Relaxed structures from a DFT study of one Xe atom in amorphous SiO2 of low density

They can include metastable forms, forms that only their symmetry keeps from distorting, and reference structures, such as a clean host or a free molecule. Many lattices were held, and may come from another functional. Learned potentials proposed many of the starting structures, and made any amorphous part.

A cell of the film with one added Xe (72 O, 36 Si and 1 Xe atoms), relaxed in r2SCAN+rVV10:
109
Lattice="12.0063 -0.0987 -0.417 -0.0958 12.1549 0.129 -0.4126 0.1279 12.502" pbc="T T T"
O 10.198 1.191 -0.214
O 7.926 2.516 -0.077
Si 7.586 4.074 -0.039
O 1.87 4.342 0.009
Si 10.816 10.112 0.105
O 11.827 11.386 0.121
O 8.919 4.938 0.348
O 1.635 7.005 0.293
O 11.702 8.772 0.285
O 7.889 12.046 0.288
O 0.767 1.857 0.501
Si 0.588 3.467 0.503
Si 1.283 8.527 0.716
O 7.237 9.527 0.7
Si 7.129 7.917 0.773
O 6.466 4.308 1.109
O 9.692 10.313 1.252
Si 8.123 10.764 1.261
O 8.517 7.336 1.398
Si 9.121 5.86 1.679
O 5.873 7.524 1.722
O 0.203 3.985 1.967
O 10.673 5.972 2.081
O 1.815 8.683 2.234
Si 6.741 4.463 2.695
O 8.231 5.139 2.846
O 7.699 11.12 2.794
Si -0.017 5.23 2.956
O 1.254 6.22 3.032
Si 5.303 7.021 3.158
O 3.72 7.214 3.248
O 5.605 5.43 3.301
Si 2.152 7.54 3.339
O 6.741 2.996 3.367
O 8.568 1.082 4.015
O 11.743 4.452 3.974
Si 8.339 11.605 4.212
O 6.038 7.853 4.357
O 9.7 10.729 4.404
Si 7.54 2.24 4.55
O 8.663 8.245 4.492
O 11.31 8.577 4.678
O 1.81 8.076 4.825
Si 9.87 9.227 5.01
Si 7.364 7.573 5.239
O 8.337 3.374 5.356
Si 11.411 5.003 5.444
O 7.406 5.957 5.383
O 6.46 1.528 5.524
O 9.88 5.462 5.532
O 7.452 11.325 5.565
Si 0.558 7.962 5.845
Si 8.448 4.861 5.943
O 0.302 6.399 6.171
Si 6.52 0.108 6.298
O 4.992 11.521 6.305
O 11.632 3.796 6.466
Xe 4.066 4.56 6.56
O 9.779 9.312 6.628
O 7.406 8.19 6.757
O 3.263 9.592 7.11
O 2.567 12.151 7.201
O 0.884 8.647 7.277
Si 3.805 11.096 7.293
O 8.226 4.735 7.546
Si 8.822 8.412 7.562
O 6.928 0.431 7.851
O 10.802 1.673 7.891
O 1.362 2.217 7.858
O 9.52 6.974 7.853
Si -0.072 2.934 8.11
Si 2.23 8.857 8.136
Si 1.86 0.738 8.27
Si 8.75 5.789 8.652
O 2.865 7.455 8.652
Si 11.134 0.368 8.815
O 4.418 11.127 8.791
O 0.435 12.028 8.782
O 9.818 11.475 8.921
O 8.672 9.097 8.988
Si 6.963 0.339 9.481
O 2.909 0.89 9.512
O -0.021 3.797 9.465
O 7.596 6.516 9.496
O 1.971 9.744 9.495
O 9.717 4.994 9.64
O 5.05 6.529 9.802
Si 8.893 10.454 9.789
O 7.387 11.009 9.989
Si 11.178 4.591 10.115
Si 3.588 7.107 10.065
Si 4.044 12.073 10.052
O 5.532 0.69 10.193
O 11.451 0.854 10.321
O 8.029 1.288 10.276
Si 6.435 6.319 10.587
O 0.094 5.993 10.802
O 2.746 6.013 10.891
O 3.667 8.455 10.977
Si 2.682 9.743 10.981
O 6.554 4.781 11.094
O 9.616 10.171 11.193
O 3.537 11.098 11.236
O 10.998 3.798 11.513
Si 1.405 5.914 11.761
O 6.532 7.383 11.805
Si 11.292 0.857 11.923
Si 8.221 1.307 11.906
O 1.598 9.643 12.164

A cell of the film with one added Xe (72 O, 36 Si and 1 Xe atoms), relaxed in r2SCAN+rVV10:
109
Lattice="12.0063 -0.0987 -0.417 -0.0958 12.1549 0.129 -0.4126 0.1279 12.502" pbc="T T T"
O 10.2 1.185 -0.209
O 7.927 2.508 -0.086
Si 7.59 4.066 -0.047
O 1.868 4.339 0
Si 10.818 10.109 0.098
O 11.832 11.381 0.115
O 8.923 4.928 0.34
O 1.634 7.003 0.283
O 11.704 8.769 0.278
O 7.889 12.039 0.28
O 0.773 1.851 0.493
Si 0.591 3.461 0.498
Si 1.285 8.525 0.705
O 7.24 9.519 0.684
Si 7.132 7.909 0.759
O 6.471 4.301 1.103
O 9.693 10.309 1.246
Si 8.123 10.755 1.252
O 8.525 7.332 1.378
Si 9.126 5.856 1.665
O 5.883 7.515 1.716
O 0.211 3.979 1.963
O 10.679 5.968 2.066
O 1.821 8.683 2.222
Si 6.748 4.459 2.688
O 8.235 5.142 2.836
O 7.692 11.106 2.784
Si -0.011 5.229 2.946
O 1.26 6.219 3.018
Si 5.308 7.012 3.15
O 3.725 7.212 3.237
O 5.607 5.42 3.295
Si 2.158 7.54 3.326
O 6.758 2.992 3.36
O 8.572 1.065 4
O 11.749 4.458 3.966
Xe 0.48 0.935 4.217
Si 8.334 11.589 4.202
O 6.044 7.837 4.354
O 9.687 10.702 4.393
Si 7.556 2.231 4.54
O 8.669 8.214 4.486
O 11.315 8.569 4.665
O 1.815 8.073 4.813
Si 9.87 9.205 5.001
Si 7.368 7.549 5.236
O 8.366 3.36 5.343
Si 11.419 5.003 5.439
O 7.404 5.933 5.383
O 6.475 1.53 5.52
O 9.887 5.462 5.53
O 7.449 11.319 5.558
Si 0.565 7.96 5.834
Si 8.46 4.846 5.938
O 0.311 6.398 6.168
Si 6.526 0.109 6.293
O 4.994 11.529 6.3
O 11.643 3.79 6.454
O 9.784 9.291 6.62
O 7.413 8.171 6.753
O 3.269 9.596 7.1
O 2.575 12.154 7.206
O 0.89 8.652 7.263
Si 3.811 11.098 7.29
O 8.24 4.714 7.54
Si 8.828 8.395 7.558
O 6.935 0.428 7.845
O 10.806 1.665 7.877
O 1.37 2.221 7.872
O 9.525 6.957 7.855
Si -0.071 2.93 8.103
Si 2.236 8.858 8.124
Si 1.867 0.738 8.276
Si 8.746 5.775 8.65
O 2.87 7.453 8.636
Si 11.136 0.364 8.807
O 4.427 11.122 8.787
O 0.442 12.026 8.785
O 9.825 11.465 8.909
O 8.682 9.086 8.982
Si 6.971 0.332 9.475
O 2.917 0.883 9.517
O -0.041 3.796 9.457
O 7.584 6.506 9.478
O 1.978 9.742 9.485
O 9.699 4.984 9.655
O 5.042 6.511 9.795
Si 8.899 10.445 9.779
O 7.392 10.999 9.976
Si 11.166 4.583 10.116
Si 3.583 7.1 10.052
Si 4.053 12.066 10.051
O 5.542 0.683 10.19
O 11.442 0.853 10.316
O 8.04 1.277 10.271
Si 6.43 6.308 10.576
O 0.079 5.987 10.802
O 2.731 6.009 10.871
O 3.666 8.444 10.968
Si 2.687 9.737 10.972
O 6.556 4.772 11.087
O 9.62 10.17 11.186
O 3.548 11.086 11.232
O 10.996 3.787 11.513
Si 1.397 5.911 11.75
O 6.529 7.374 11.793
Si 11.293 0.853 11.918
Si 8.226 1.3 11.902
O 1.599 9.639 12.152

A cell of the film with one added Xe (72 O, 36 Si and 1 Xe atoms), relaxed in r2SCAN+rVV10:
109
Lattice="12.0063 -0.0987 -0.417 -0.0958 12.1549 0.129 -0.4126 0.1279 12.502" pbc="T T T"
O 10.188 1.202 -0.216
O 7.915 2.529 -0.109
Si 7.588 4.09 -0.075
Si 10.814 10.134 0.068
O 11.827 11.407 0.086
O 1.639 7.04 0.24
O 8.925 4.946 0.31
O 11.701 8.796 0.251
O 7.876 12.061 0.258
O 0.762 1.879 0.469
Si 0.571 3.488 0.472
Si 7.129 7.932 0.72
Si 1.284 8.559 0.669
O 7.23 9.543 0.654
O 6.473 4.335 1.077
O 9.686 10.331 1.212
Si 8.115 10.776 1.226
Xe 4.377 1.146 1.305
O 8.532 7.362 1.319
Si 9.13 5.888 1.625
O 5.892 7.53 1.689
O 0.218 4.005 1.943
O 10.683 5.998 2.027
O 1.83 8.714 2.182
Si 6.755 4.494 2.66
O 8.235 5.193 2.803
O 7.695 11.122 2.763
Si -0.01 5.261 2.918
O 1.26 6.253 2.985
Si 5.31 7.033 3.122
O 3.728 7.238 3.202
O 6.788 3.029 3.332
O 5.604 5.44 3.27
Si 2.162 7.572 3.289
O 11.745 4.496 3.94
O 8.586 1.087 3.969
Si 8.337 11.613 4.179
O 6.045 7.857 4.326
O 8.669 8.243 4.447
O 9.693 10.73 4.38
Si 7.586 2.265 4.509
O 11.317 8.587 4.621
O 1.822 8.109 4.774
Si 9.874 9.224 4.97
Si 7.374 7.571 5.201
O 8.413 3.392 5.3
O 7.418 5.953 5.343
Si 11.432 5.038 5.418
O 6.505 1.582 5.5
O 9.904 5.506 5.528
O 7.444 11.355 5.533
Si 0.572 7.992 5.795
Si 8.476 4.874 5.908
O 0.331 6.43 6.138
Si 6.53 0.159 6.267
O 4.984 11.609 6.265
O 11.664 3.82 6.426
O 9.799 9.285 6.59
O 7.423 8.185 6.72
O 3.252 9.679 7.046
O 2.668 0.087 7.068
O 0.89 8.698 7.218
Si 3.802 11.176 7.256
O 8.229 4.731 7.506
Si 8.834 8.405 7.534
O 6.938 0.466 7.823
O 10.801 1.703 7.854
O 1.369 2.285 7.923
O 9.514 6.965 7.859
Si -0.086 2.982 8.102
Si 2.24 8.915 8.07
Si 1.866 0.793 8.289
Si 8.7 5.79 8.631
O 2.894 7.511 8.558
O 4.427 11.173 8.749
Si 11.128 0.401 8.784
O 0.441 12.071 8.773
O 8.683 9.113 8.948
O 9.824 11.495 8.875
O -0.111 3.868 9.441
O 7.518 6.536 9.417
O 1.98 9.778 9.444
Si 6.974 0.36 9.452
O 2.915 0.905 9.533
O 9.605 4.993 9.678
Si 8.9 10.472 9.745
O 4.99 6.492 9.789
O 7.393 11.024 9.944
Si 3.538 7.113 9.995
Si 4.061 12.088 10.036
Si 11.084 4.617 10.123
O 5.548 0.706 10.176
O 11.419 0.892 10.295
O 8.044 1.3 10.251
Si 6.394 6.324 10.546
O -0.03 6.038 10.821
O 2.621 6.033 10.752
O 3.628 8.438 10.939
Si 2.68 9.753 10.935
O 6.554 4.793 11.059
O 9.621 10.197 11.152
O 3.574 11.078 11.199
O 10.952 3.797 11.509
Si 1.335 5.948 11.7
O 6.507 7.399 11.754
Si 11.281 0.88 11.898
Si 8.217 1.321 11.884
O 1.586 9.68 12.112
O 1.418 4.502 12.446

A cell of the film with one added Xe (72 O, 36 Si and 1 Xe atoms), relaxed in r2SCAN+rVV10:
109
Lattice="12.0063 -0.0987 -0.417 -0.0958 12.1549 0.129 -0.4126 0.1279 12.502" pbc="T T T"
O 10.187 1.202 -0.208
O 7.912 2.52 -0.058
Si 7.573 4.078 -0.016
O 1.881 4.342 0.047
Si 10.8 10.117 0.126
O 11.812 11.39 0.14
O 1.62 7.006 0.314
O 11.686 8.775 0.297
O 7.882 12.05 0.308
O 8.906 4.94 0.378
O 0.759 1.859 0.513
Si 0.591 3.47 0.526
Si 1.267 8.527 0.736
O 7.233 9.529 0.726
Si 7.132 7.918 0.802
O 6.45 4.31 1.13
O 9.684 10.319 1.281
Si 8.114 10.769 1.285
O 8.517 7.338 1.438
Si 9.112 5.856 1.712
O 5.871 7.52 1.743
O 0.2 3.977 1.992
O 10.663 5.955 2.121
O 1.791 8.682 2.258
Si 6.722 4.462 2.716
O 7.684 11.126 2.815
O 8.212 5.137 2.873
Si -0.02 5.219 2.985
O 1.249 6.214 3.053
Si 5.292 7.023 3.178
O 5.587 5.43 3.325
O 3.709 7.225 3.265
O 6.723 2.994 3.384
Si 2.138 7.54 3.36
O 8.557 1.084 4.036
O 11.756 4.438 4.005
Si 8.327 11.607 4.232
O 6.029 7.854 4.376
O 9.688 10.729 4.419
O 8.654 8.241 4.523
Si 7.52 2.236 4.567
O 11.299 8.585 4.713
O 1.795 8.07 4.848
Si 9.857 9.233 5.037
Si 7.35 7.574 5.266
O 8.305 3.371 5.384
O 7.382 5.958 5.422
O 6.437 1.512 5.527
Si 11.392 5.003 5.463
O 9.858 5.459 5.516
O 7.442 11.321 5.585
Si 0.546 7.961 5.872
Si 8.434 4.861 5.961
O 0.279 6.4 6.195
Si 6.503 0.1 6.314
O 4.979 11.503 6.326
O 11.59 3.811 6.507
O 9.756 9.334 6.653
O 7.389 8.199 6.782
O 3.265 9.567 7.147
O 2.545 12.121 7.209
O 0.879 8.637 7.306
Si 3.792 11.078 7.315
O 8.252 4.735 7.568
Si 8.805 8.425 7.584
Xe 4.615 3.747 7.667
O 1.328 2.193 7.832
O 6.91 0.433 7.865
O 10.776 1.669 7.912
O 9.518 6.99 7.858
Si -0.092 2.922 8.124
Si 2.222 8.843 8.172
Si 1.832 0.721 8.267
Si 8.772 5.797 8.668
O 2.85 7.442 8.703
Si 11.112 0.362 8.832
O 4.4 11.13 8.814
O 0.406 12.017 8.788
O 9.792 11.476 8.946
O 8.651 9.098 9.015
Si 6.937 0.346 9.497
O 2.877 0.891 9.511
O -0.003 3.762 9.493
O 7.618 6.508 9.524
O 1.958 9.742 9.522
O 9.759 5.013 9.643
O 5.072 6.572 9.824
Si 8.865 10.457 9.815
O 7.358 11.014 10.008
Si 11.211 4.589 10.126
Si 3.602 7.122 10.108
Si 4.017 12.087 10.064
O 5.505 0.705 10.203
O 11.444 0.846 10.336
O 8.006 1.292 10.293
Si 6.451 6.329 10.61
O 0.149 5.978 10.795
O 2.796 6.019 10.96
O 3.668 8.478 11.007
Si 2.67 9.756 11.007
O 6.545 4.789 11.117
O 9.587 10.179 11.221
O 3.509 11.12 11.256
O 11.009 3.819 11.534
Si 1.431 5.911 11.792
O 6.553 7.387 11.833
Si 11.281 0.86 11.936
Si 8.208 1.312 11.922
O 1.588 9.646 12.192

A cell of the film with one added Xe (72 O, 36 Si and 1 Xe atoms), relaxed in r2SCAN+rVV10:
109
Lattice="12.4494 0.5335 -0.5064 0.535 12.3085 0.1234 -0.499 0.114 12.1183" pbc="T T T"
O 7.393 6.504 -0.127
O 11.623 1.932 -0.026
Si 7.785 3.298 0.05
Si 11.583 10.515 0.04
Si 4.271 9.171 0.073
Si 10.776 3.23 0.425
O 9.209 2.824 0.677
O 11.167 6.378 0.654
Si 6.342 5.658 0.79
O 2.917 9.688 0.786
O 10.359 10.083 1.001
O 6.959 4.196 1.119
O 1.228 7.67 1.228
Si 2.052 6.273 1.267
O 5.171 8.56 1.273
O 0.438 10.139 1.5
O 11.471 3.987 1.694
Si 1.693 9.157 1.689
Si 11.986 5.536 1.797
O 1.131 5.138 1.961
O 3.428 6.593 2.071
O 6.024 6.34 2.226
Si 4.814 7.402 2.363
Si 10.291 9.87 2.601
O 8.745 9.582 3.023
O 11.269 8.667 3.055
O 2.141 9.083 3.23
O 11.706 6.117 3.275
O 10.782 11.21 3.398
O 4.626 8.117 3.79
O 6.644 10.904 4.039
Si 11.687 7.511 4.103
O 3.976 10.658 4.086
Xe 0.737 0.761 4.204
Si 3.419 9.134 4.209
Si 7.963 10.024 4.371
O 9.518 0.931 4.809
Si 5.27 11.234 4.845
Si 10.386 11.66 4.903
O 4.694 0.521 5.029
O 7.503 8.758 5.25
O 0.693 7.248 5.257
O 10.584 7.478 5.288
O 9.011 10.876 5.29
O 7.025 1.648 5.552
O 2.925 8.656 5.654
Si 8.614 1.762 5.847
O 9.026 3.325 5.754
O 11.554 11.296 5.95
Si 5.604 1.221 6.188
O 5.225 10.449 6.27
Si 1.705 7.877 6.361
O 4.831 2.494 6.807
O 7.543 5.271 6.809
Si 10.204 7.048 6.8
Si 7.446 8.475 6.84
Si 8.882 4.402 6.948
O 10.109 5.435 6.898
O 6.207 7.455 7.102
O 2.317 6.663 7.246
O 0.938 9.01 7.217
Si 12.48 10.801 7.162
O 8.851 7.792 7.265
O 8.917 1.216 7.356
O 6.409 12.409 7.47
Si 5.977 10.849 7.647
O 5.185 4.999 7.671
Si 6.434 5.988 7.737
O 7.229 9.82 7.737
O 11.366 7.452 7.824
O 2.917 4.03 7.901
Si 4.479 3.578 7.958
O 0.952 11.488 8.262
O 8.782 3.608 8.358
Si 2.39 5.497 8.376
O 11.595 10.278 8.432
Si 8.67 2.031 8.744
O 0.892 5.285 8.937
O 4.989 10.717 8.907
O 7.207 1.635 9.296
O 6.834 6.264 9.279
O 4.931 2.952 9.393
Si -0.103 6.411 9.501
O 3.341 5.979 9.601
Si 12.385 9.7 9.739
O 9.813 1.736 9.815
Si 1.378 11.672 9.834
O 0.67 7.759 9.957
O 2.939 12.077 9.956
Si 5.835 1.816 10.144
Si 4.462 11.547 10.195
O 4.938 0.479 10.301
O 11.62 6.368 10.283
O -0.119 0.42 10.484
O 9.071 6.579 10.591
O 1.126 10.23 10.554
Si 7.58 5.974 10.663
Si 10.928 1.107 10.783
O 7.573 4.363 10.879
O 11.353 9.546 10.978
Si 3.346 6.427 11.139
Si 10.419 5.989 11.243
O 3.503 8.045 11.181
O 10.336 4.378 11.3
O 10.83 12.024 11.413
O 4.476 10.528 11.453
O 6.317 2.226 11.643
O 1.971 5.958 11.88
O 4.528 5.676 11.96

A cell of the film with one added Xe (72 O, 36 Si and 1 Xe atoms), relaxed in r2SCAN+rVV10:
109
Lattice="12.4494 0.5335 -0.5064 0.535 12.3085 0.1234 -0.499 0.114 12.1183" pbc="T T T"
O 7.387 6.497 -0.123
O 11.622 1.929 -0.027
Si 11.58 10.515 0.039
Si 7.783 3.294 0.053
Si 4.271 9.172 0.074
Si 10.778 3.228 0.424
Xe 3.104 2.259 0.557
O 9.21 2.826 0.681
O 11.165 6.375 0.653
Si 6.333 5.651 0.793
O 2.917 9.69 0.787
O 10.357 10.085 1.001
O 6.949 4.188 1.12
O 1.224 7.674 1.227
Si 2.048 6.278 1.266
O 5.172 8.56 1.272
O 0.436 10.142 1.496
O 11.477 3.983 1.692
Si 1.69 9.16 1.687
Si 11.985 5.535 1.796
O 1.129 5.145 1.963
O 3.424 6.598 2.07
O 6.017 6.337 2.227
Si 4.812 7.404 2.362
Si 10.288 9.871 2.601
O 8.74 9.585 3.023
O 11.263 8.666 3.054
O 2.135 9.085 3.229
O 11.7 6.115 3.273
O 10.781 11.209 3.399
O 4.624 8.125 3.786
O 6.634 10.899 4.04
Si 11.681 7.509 4.101
O 3.961 10.665 4.098
Si 3.413 9.136 4.209
Si 7.957 10.024 4.371
O 9.52 0.931 4.81
Si 5.263 11.234 4.85
Si 10.383 11.659 4.903
O 4.693 0.52 5.036
O 0.687 7.244 5.256
O 10.578 7.476 5.286
O 7.503 8.757 5.25
O 9.006 10.878 5.289
O 7.025 1.645 5.552
O 2.921 8.65 5.653
Si 8.613 1.762 5.847
O 9.025 3.324 5.754
O 11.555 11.296 5.947
Si 5.606 1.219 6.192
O 5.224 10.446 6.273
Si 1.701 7.872 6.36
O 4.834 2.492 6.814
O 7.542 5.271 6.811
Si 10.204 7.046 6.798
Si 7.447 8.473 6.841
Si 8.88 4.401 6.949
O 10.108 5.433 6.898
O 6.207 7.454 7.104
O 2.312 6.657 7.245
O 0.934 9.006 7.216
Si 12.477 10.797 7.161
O 8.851 7.79 7.266
O 8.916 1.215 7.356
O 6.412 12.405 7.473
Si 5.978 10.846 7.649
O 5.184 4.998 7.673
Si 6.433 5.987 7.74
O 7.23 9.818 7.738
O 11.369 7.449 7.818
O 2.917 4.027 7.904
Si 4.48 3.576 7.963
O 0.949 11.483 8.262
O 8.781 3.608 8.359
Si 2.389 5.494 8.377
O 11.591 10.275 8.431
Si 8.669 2.031 8.743
O 0.891 5.281 8.94
O 4.991 10.713 8.909
O 7.206 1.636 9.296
O 6.83 6.262 9.282
O 4.932 2.953 9.398
Si -0.105 6.408 9.499
O 3.339 5.981 9.6
Si 12.381 9.698 9.739
O 9.814 1.737 9.813
Si 1.377 11.669 9.834
O 2.938 12.072 9.949
O 0.667 7.758 9.957
Si 5.835 1.814 10.146
Si 4.462 11.546 10.195
O 4.94 0.476 10.296
O 11.614 6.367 10.279
O -0.119 0.419 10.483
O 9.065 6.576 10.594
O 1.122 10.228 10.554
Si 7.574 5.971 10.666
Si 10.928 1.106 10.781
O 7.57 4.359 10.882
O 11.348 9.544 10.977
Si 3.343 6.429 11.138
Si 10.415 5.987 11.242
O 3.503 8.047 11.18
O 10.336 4.375 11.299
O 10.828 12.024 11.41
O 4.476 10.53 11.455
O 6.322 2.218 11.646
O 1.965 5.966 11.877
O 4.52 5.673 11.961

A cell of the film with one added Xe (72 O, 36 Si and 1 Xe atoms), relaxed in r2SCAN+rVV10:
109
Lattice="12.4494 0.5335 -0.5064 0.535 12.3085 0.1234 -0.499 0.114 12.1183" pbc="T T T"
O 7.396 6.505 -0.126
O 11.623 1.927 -0.029
Si 11.582 10.512 0.038
Si 7.787 3.299 0.051
Si 4.271 9.172 0.072
Si 10.78 3.226 0.424
O 9.211 2.824 0.678
O 11.169 6.372 0.655
Si 6.344 5.661 0.792
O 2.916 9.687 0.786
O 10.358 10.083 1
O 6.962 4.198 1.121
O 1.228 7.667 1.227
Si 2.054 6.272 1.269
O 5.173 8.562 1.271
O 0.437 10.136 1.497
O 11.478 3.98 1.694
Si 1.691 9.155 1.687
Si 11.989 5.53 1.798
O 1.134 5.138 1.963
O 3.43 6.597 2.073
O 6.026 6.344 2.227
Si 4.816 7.407 2.363
Si 10.291 9.87 2.601
O 8.743 9.585 3.022
O 11.265 8.663 3.054
O 2.138 9.081 3.228
O 11.704 6.112 3.274
O 10.785 11.207 3.398
O 4.627 8.127 3.787
O 6.636 10.899 4.039
Si 11.685 7.506 4.101
O 3.961 10.666 4.096
Si 3.415 9.136 4.209
Si 7.959 10.025 4.37
O 9.516 0.931 4.803
Si 5.264 11.235 4.848
Si 10.384 11.66 4.902
O 4.693 0.521 5.032
O 7.505 8.758 5.25
O 0.692 7.241 5.254
O 10.584 7.475 5.288
O 9.009 10.878 5.288
O 7.023 1.647 5.549
O 9.021 3.326 5.75
O 2.923 8.651 5.653
Si 8.612 1.763 5.843
O 11.557 11.302 5.947
Xe 0.289 2.309 5.983
Si 5.604 1.221 6.188
O 5.224 10.448 6.272
Si 1.703 7.872 6.358
O 4.833 2.494 6.81
O 7.545 5.275 6.808
Si 10.205 7.046 6.8
Si 7.449 8.475 6.84
Si 8.881 4.402 6.947
O 10.11 5.432 6.899
O 6.208 7.457 7.104
O 2.316 6.659 7.246
O 0.932 9.005 7.212
Si 12.478 10.797 7.159
O 8.853 7.792 7.266
O 8.917 1.216 7.351
O 6.411 12.408 7.47
Si 5.979 10.849 7.647
O 5.188 5 7.672
Si 6.437 5.99 7.738
O 7.232 9.821 7.736
O 11.367 7.449 7.823
O 2.922 4.03 7.906
Si 4.484 3.578 7.961
O 0.955 11.479 8.26
O 8.779 3.606 8.356
Si 2.391 5.496 8.378
O 11.593 10.275 8.43
Si 8.67 2.029 8.741
O 0.893 5.282 8.937
O 4.994 10.718 8.909
O 7.208 1.632 9.297
O 6.837 6.265 9.28
O 4.936 2.953 9.395
Si -0.102 6.408 9.501
O 3.342 5.98 9.601
Si 12.383 9.698 9.737
O 9.814 1.734 9.81
Si 1.378 11.669 9.832
O 0.671 7.758 9.955
O 2.939 12.076 9.952
Si 5.838 1.816 10.146
Si 4.463 11.549 10.195
O 4.938 0.481 10.302
O 11.623 6.365 10.284
O -0.119 0.418 10.48
O 9.074 6.577 10.592
O 1.124 10.228 10.553
Si 7.582 5.974 10.664
Si 10.928 1.104 10.78
O 7.575 4.363 10.88
O 11.351 9.542 10.976
Si 3.348 6.427 11.14
Si 10.421 5.986 11.244
O 3.503 8.046 11.18
O 10.338 4.374 11.299
O 10.831 12.021 11.408
O 4.475 10.53 11.453
O 6.321 2.226 11.645
O 1.974 5.957 11.882
O 4.531 5.678 11.961

A cell of the film with one added Xe (72 O, 36 Si and 1 Xe atoms), relaxed in r2SCAN+rVV10:
109
Lattice="12.4494 0.5335 -0.5064 0.535 12.3085 0.1234 -0.499 0.114 12.1183" pbc="T T T"
O 7.382 6.503 -0.112
O 11.613 1.929 -0.015
Si 11.572 10.515 0.05
Si 7.773 3.298 0.066
Si 4.263 9.171 0.083
Si 10.767 3.228 0.438
O 9.199 2.826 0.691
O 11.163 6.374 0.666
Si 6.33 5.657 0.805
O 2.908 9.687 0.795
O 10.349 10.086 1.012
O 6.943 4.193 1.135
Xe 3.202 1.384 1.189
O 1.219 7.669 1.241
Si 2.045 6.273 1.281
O 5.164 8.561 1.282
O 0.428 10.139 1.507
O 11.467 3.982 1.707
Si 1.683 9.158 1.697
Si 11.981 5.532 1.809
O 1.126 5.137 1.975
O 3.42 6.597 2.085
O 6.014 6.342 2.24
Si 4.806 7.407 2.375
Si 10.279 9.872 2.613
O 8.731 9.588 3.033
O 11.253 8.665 3.066
O 2.129 9.086 3.239
O 11.699 6.115 3.285
O 10.774 11.209 3.411
O 4.617 8.13 3.798
O 6.627 10.906 4.05
Si 11.676 7.509 4.113
O 3.952 10.671 4.103
Si 3.406 9.141 4.219
Si 7.948 10.028 4.381
O 9.511 0.931 4.822
Si 5.254 11.242 4.856
Si 10.375 11.659 4.916
O 4.683 0.529 5.041
O 0.682 7.248 5.267
O 10.574 7.474 5.298
O 7.49 8.76 5.258
O 8.998 10.877 5.301
O 7.016 1.651 5.559
O 2.913 8.657 5.663
O 9.019 3.325 5.767
Si 8.605 1.764 5.858
O 11.548 11.298 5.959
Si 5.596 1.225 6.199
O 5.211 10.455 6.28
Si 1.695 7.876 6.371
O 4.827 2.498 6.821
O 7.534 5.272 6.82
Si 10.194 7.048 6.811
Si 7.436 8.476 6.849
O 10.099 5.435 6.914
Si 8.872 4.403 6.961
O 6.198 7.456 7.114
O 0.927 9.009 7.228
Si 12.469 10.799 7.173
O 2.308 6.663 7.256
O 8.841 7.794 7.273
O 8.903 1.217 7.368
O 6.403 12.411 7.479
O 5.177 5.001 7.688
O 7.219 9.823 7.744
Si 5.967 10.852 7.656
Si 6.427 5.99 7.751
O 11.356 7.453 7.834
O 2.909 4.031 7.912
Si 4.472 3.579 7.973
O 0.941 11.485 8.275
O 8.769 3.609 8.371
Si 2.38 5.497 8.386
O 11.583 10.276 8.443
Si 8.659 2.032 8.756
O 0.882 5.285 8.945
O 4.982 10.72 8.918
O 7.197 1.637 9.313
O 6.829 6.267 9.292
O 4.921 2.953 9.408
Si -0.114 6.41 9.511
O 3.33 5.978 9.613
O 9.805 1.737 9.824
Si 12.372 9.7 9.75
Si 1.368 11.671 9.847
O 0.659 7.759 9.969
O 2.93 12.074 9.962
Si 5.824 1.817 10.159
Si 4.453 11.548 10.206
O 4.93 0.479 10.311
O 11.61 6.364 10.292
O -0.128 0.421 10.495
O 9.062 6.578 10.608
O 1.113 10.229 10.567
Si 7.57 5.975 10.678
Si 10.919 1.107 10.793
O 7.56 4.363 10.895
O 11.34 9.543 10.989
Si 3.337 6.425 11.151
O 3.494 8.043 11.191
O 10.326 4.375 11.312
Si 10.411 5.987 11.255
O 10.82 12.024 11.421
O 4.468 10.527 11.462
O 6.306 2.226 11.659
O 1.962 5.957 11.893
O 4.518 5.674 11.973
